Relaxed surfaces of Hf4Zr3N8 (C2/m)

Miller indices refer to the conventional cell with roughly a = 9.1 Å, b = 9.1 Å, c = 6.4 Å, beta = 134.9°. A slab's termination, or an adsorbate's site, needn't be the most stable one. Unless it was free, the lattice is the bulk crystal's, which may come from another functional.

A (20-1) slab (8 Hf, 16 N and 6 Zr atoms), relaxed in RPBE with the first 15 atoms held:
30
Lattice="6.4646 0 0 0.0028 6.4646 0 0 0 21.9535" pbc="T T F"
N 6.447 6.444 6.186
N 3.241 3.24 6.346
N 6.44 3.245 6.283
N 3.248 6.439 6.283
Zr 1.578 1.578 6.493
Hf 4.884 1.57 6.502
Hf 1.572 4.884 6.502
Hf 4.875 4.873 6.492
N 1.675 1.675 8.635
N 4.783 1.672 8.617
Hf 3.228 3.227 8.617
Zr 6.46 3.227 8.617
N 1.674 4.782 8.617
N 4.781 4.779 8.599
Zr 3.23 6.459 8.617
N 3.216 3.215 10.792
Hf 1.63 1.629 10.893
Hf 4.836 1.628 10.893
Hf 1.63 4.836 10.893
Zr 4.833 4.831 10.882
N 0.012 0.012 11.01
N 3.217 0.016 10.994
N 0.017 3.217 10.994
Hf 0.004 0.004 13.128
N 1.524 1.523 13.114
N 4.939 1.522 13.096
Zr 6.464 3.24 13.105
N 1.524 4.939 13.096
N 4.947 4.945 13.131
Zr 3.243 6.463 13.105

A (20-1) slab with C added as an adsorbate (1 C, 8 Hf, 16 N and 6 Zr atoms), relaxed in RPBE with the first 15 atoms held:
31
Lattice="6.4646 0 0 0.0028 6.4646 0 0 0 21.9535" pbc="T T F"
N 6.447 6.444 6.186
N 3.241 3.24 6.346
N 6.44 3.245 6.283
N 3.248 6.439 6.283
Zr 1.578 1.578 6.493
Hf 4.884 1.57 6.502
Hf 1.572 4.884 6.502
Hf 4.875 4.873 6.492
N 1.675 1.675 8.635
N 4.783 1.672 8.617
Hf 3.228 3.227 8.617
Zr 6.46 3.227 8.617
N 1.674 4.782 8.617
N 4.781 4.779 8.599
Zr 3.23 6.459 8.617
N 3.195 3.194 10.788
Hf 1.615 1.614 10.876
Hf 4.849 1.602 10.925
Hf 1.604 4.849 10.925
Zr 4.83 4.828 10.942
N 0.01 0.01 11.018
N 3.203 0.018 11.008
N 0.019 3.203 11.008
N 4.784 4.781 13.04
N 4.919 1.487 13.09
N 1.49 4.918 13.091
Hf 0.022 0.022 13.203
Zr 3.261 0.08 13.228
N 1.511 1.511 13.199
Zr 0.083 3.26 13.228
C 4.983 4.98 14.324

A (20-1) slab with C added as an adsorbate (1 C, 8 Hf, 16 N and 6 Zr atoms), relaxed in RPBE with the first 15 atoms held:
31
Lattice="6.4646 0 0 0.0028 6.4646 0 0 0 21.9535" pbc="T T F"
Hf 0.002 0.002 6.32
N 4.948 4.946 6.329
N 1.52 1.52 6.352
N 4.941 1.52 6.364
Zr 6.461 3.237 6.39
N 1.522 4.941 6.364
Zr 3.24 6.46 6.39
N 0.009 0.009 8.469
N 3.213 0.013 8.552
Hf 1.614 1.613 8.552
Hf 4.846 1.613 8.552
N 0.015 3.213 8.552
N 3.219 3.218 8.635
Hf 1.615 4.846 8.552
Zr 4.848 4.846 8.552
Zr 0.021 3.233 10.807
Hf 3.21 3.226 10.83
Zr 3.191 6.458 10.831
N 1.673 1.675 10.898
N 4.793 1.66 10.89
N 1.674 4.788 10.909
N 4.793 4.796 10.91
Hf 4.868 1.604 12.984
Hf 4.862 4.858 12.991
N 3.347 6.455 13.037
Hf 1.604 4.835 13.123
Zr 1.598 1.601 13.152
N 3.245 3.242 13.163
N 6.459 3.24 13.183
C 6.369 6.454 13.576
N 1.026 6.435 14.404

A (20-1) slab (8 Hf, 16 N and 6 Zr atoms), relaxed in RPBE with the first 15 atoms held:
30
Lattice="6.4646 0 0 0.0028 6.4646 0 0 0 21.9535" pbc="T T F"
Hf 0.002 0.002 6.32
N 4.948 4.946 6.329
N 1.52 1.52 6.352
N 4.941 1.52 6.364
Zr 6.461 3.237 6.39
N 1.522 4.941 6.364
Zr 3.24 6.46 6.39
N 0.009 0.009 8.469
N 3.213 0.013 8.552
Hf 1.614 1.613 8.552
Hf 4.846 1.613 8.552
N 0.015 3.213 8.552
N 3.219 3.218 8.635
Hf 1.615 4.846 8.552
Zr 4.848 4.846 8.552
Zr 0.003 3.224 10.806
Hf 3.233 3.226 10.811
Zr 3.232 6.461 10.806
N 1.659 1.654 10.876
N 4.805 1.654 10.895
N 1.66 4.799 10.896
N 4.802 4.796 10.916
Zr 1.583 1.576 12.982
Hf 4.892 1.566 12.976
Hf 1.577 4.882 12.976
Hf 4.879 4.87 12.987
N 3.244 3.238 13.114
N 6.447 3.239 13.166
N 3.251 6.437 13.166
N 6.452 6.441 13.314

A (010) slab (8 Hf, 16 N and 6 Zr atoms), relaxed in RPBE with the first 15 atoms held:
30
Lattice="6.4577 0 0 -0.0054 6.4688 0 0 0 21.9414" pbc="T T F"
Hf 0 0 6.299
N 1.532 1.516 6.349
N 4.926 1.508 6.305
N 1.527 4.961 6.305
N 4.92 4.953 6.349
Hf 3.229 0 6.375
Zr -0.003 3.234 6.378
N 0 0 8.449
N 3.229 0 8.512
Hf 1.613 1.617 8.535
Zr 4.842 1.617 8.535
Zr 1.61 4.852 8.535
Hf 4.839 4.852 8.535
N -0.003 3.234 8.558
N 3.226 3.234 8.621
Zr 3.229 0 10.789
Hf -0.003 3.234 10.788
Hf 3.226 3.234 10.794
N 1.64 1.673 10.88
N 4.81 1.679 10.886
N 1.643 4.79 10.886
N 4.812 4.795 10.88
Hf 1.575 1.571 12.962
Zr 4.861 1.587 12.98
Zr 1.591 4.882 12.98
Hf 4.877 4.897 12.962
N -0.003 3.234 13.118
N 3.226 3.234 13.108
N 3.229 0 13.157
N 0 0 13.307

A (010) slab with C added as an adsorbate (1 C, 8 Hf, 16 N and 6 Zr atoms), relaxed in RPBE with the first 15 atoms held:
31
Lattice="6.4577 0 0 -0.0054 6.4688 0 0 0 21.9414" pbc="T T F"
N 0 0 6.172
N 3.229 0 6.279
N -0.003 3.234 6.33
N 3.226 3.234 6.342
Hf 1.576 1.566 6.506
Zr 4.86 1.582 6.488
Zr 1.592 4.887 6.488
Hf 4.877 4.902 6.506
Zr 3.229 0 8.621
N 1.66 1.688 8.621
N 4.791 1.694 8.621
Hf -0.003 3.234 8.621
Hf 3.226 3.234 8.621
N 1.661 4.775 8.621
N 4.793 4.781 8.621
N 3.25 3.207 10.792
Hf 1.612 1.601 10.935
Zr 4.837 1.617 10.871
Zr 1.63 4.817 10.948
Hf 4.855 4.857 10.926
N 3.246 0.007 11.043
N 6.449 3.216 10.978
N -0.006 6.466 11.036
N 1.555 1.466 13.095
N 1.677 4.777 13.052
N 4.945 4.925 13.097
Hf 6.436 0.028 13.217
Hf 3.227 0.083 13.211
N 4.923 1.485 13.239
Zr 6.367 3.279 13.238
C 1.431 4.933 14.334
